Relaxed point defects in Te6Sb3Y (R3m)

Each is one defect in a periodic cell, named by the atoms that it adds and removes. Nearby atoms may have rearranged, and its site needn't be the most stable one. Unless it was free, the lattice is the bulk crystal's, which may come from another functional.

One Sb vacancy (Sb20Te42Y7), relaxed in r2SCAN:
69
Lattice="8.658 7.4981 0 -10.8226 3.749 0 -15.1516 1.2497 21.1523" pbc="T T T"
Sb -2.163 1.26 1.618
Sb -8.651 4.992 1.626
Sb -4.337 4.991 1.616
Sb -0.003 4.996 1.626
Sb 4.331 5.003 1.622
Sb -2.163 8.745 1.629
Sb 2.177 8.74 1.616
Te -8.659 2.503 3.594
Te -4.326 2.499 3.593
Te 0.003 2.5 3.585
Te -6.491 6.247 3.583
Te -2.155 6.247 3.597
Te 2.168 6.248 3.582
Te -4.328 9.993 3.599
Sb -10.815 3.745 5.621
Sb -2.161 3.746 5.631
Sb -6.485 3.752 5.632
Sb -8.653 7.501 5.631
Sb -4.323 7.504 5.623
Sb -0.001 7.498 5.623
Sb -6.489 11.252 5.632
Te -6.493 1.256 7.299
Te -12.988 4.996 7.3
Te -8.654 5.005 7.296
Te -4.324 4.998 7.301
Te 0.004 5 7.298
Te -6.49 8.749 7.299
Te -2.162 8.747 7.297
Te -15.175 6.251 10.439
Te -10.808 6.265 10.439
Te -8.657 9.987 10.449
Te -4.317 9.97 10.439
Te -8.647 2.5 10.451
Te -6.491 6.246 10.463
Te -2.174 6.251 10.453
Y -15.132 3.733 12.14
Y -10.818 3.77 12.14
Y -13.006 7.49 12.143
Y -10.821 11.246 12.131
Y -6.499 3.763 12.178
Y -8.643 7.496 12.175
Y -4.338 7.486 12.18
Te -10.827 1.237 14.045
Te -17.323 5.014 14.044
Te -12.987 5 14.007
Te -10.805 8.749 14.043
Te -8.695 5 14.059
Te -15.131 8.716 14.062
Te -6.476 8.786 14.06
Sb -12.972 2.411 16.254
Sb -19.365 6.295 16.273
Sb -15.232 6.285 16.254
Sb -10.749 6.302 16.25
Sb -8.666 9.878 16.273
Sb -13.079 10.071 16.275
Te -15.131 3.67 17.849
Te -19.477 3.751 17.831
Te -10.763 3.805 17.848
Te -13.062 7.522 17.848
Te -17.289 7.425 17.856
Te -8.733 7.512 17.854
Te -15.096 11.306 17.856
Te -21.627 5.006 21.077
Te -17.311 4.98 21.079
Te -12.983 4.997 21.086
Te -19.469 8.746 21.081
Te -6.494 8.737 21.084
Te -15.154 8.753 21.081
Te -10.829 8.753 21.077
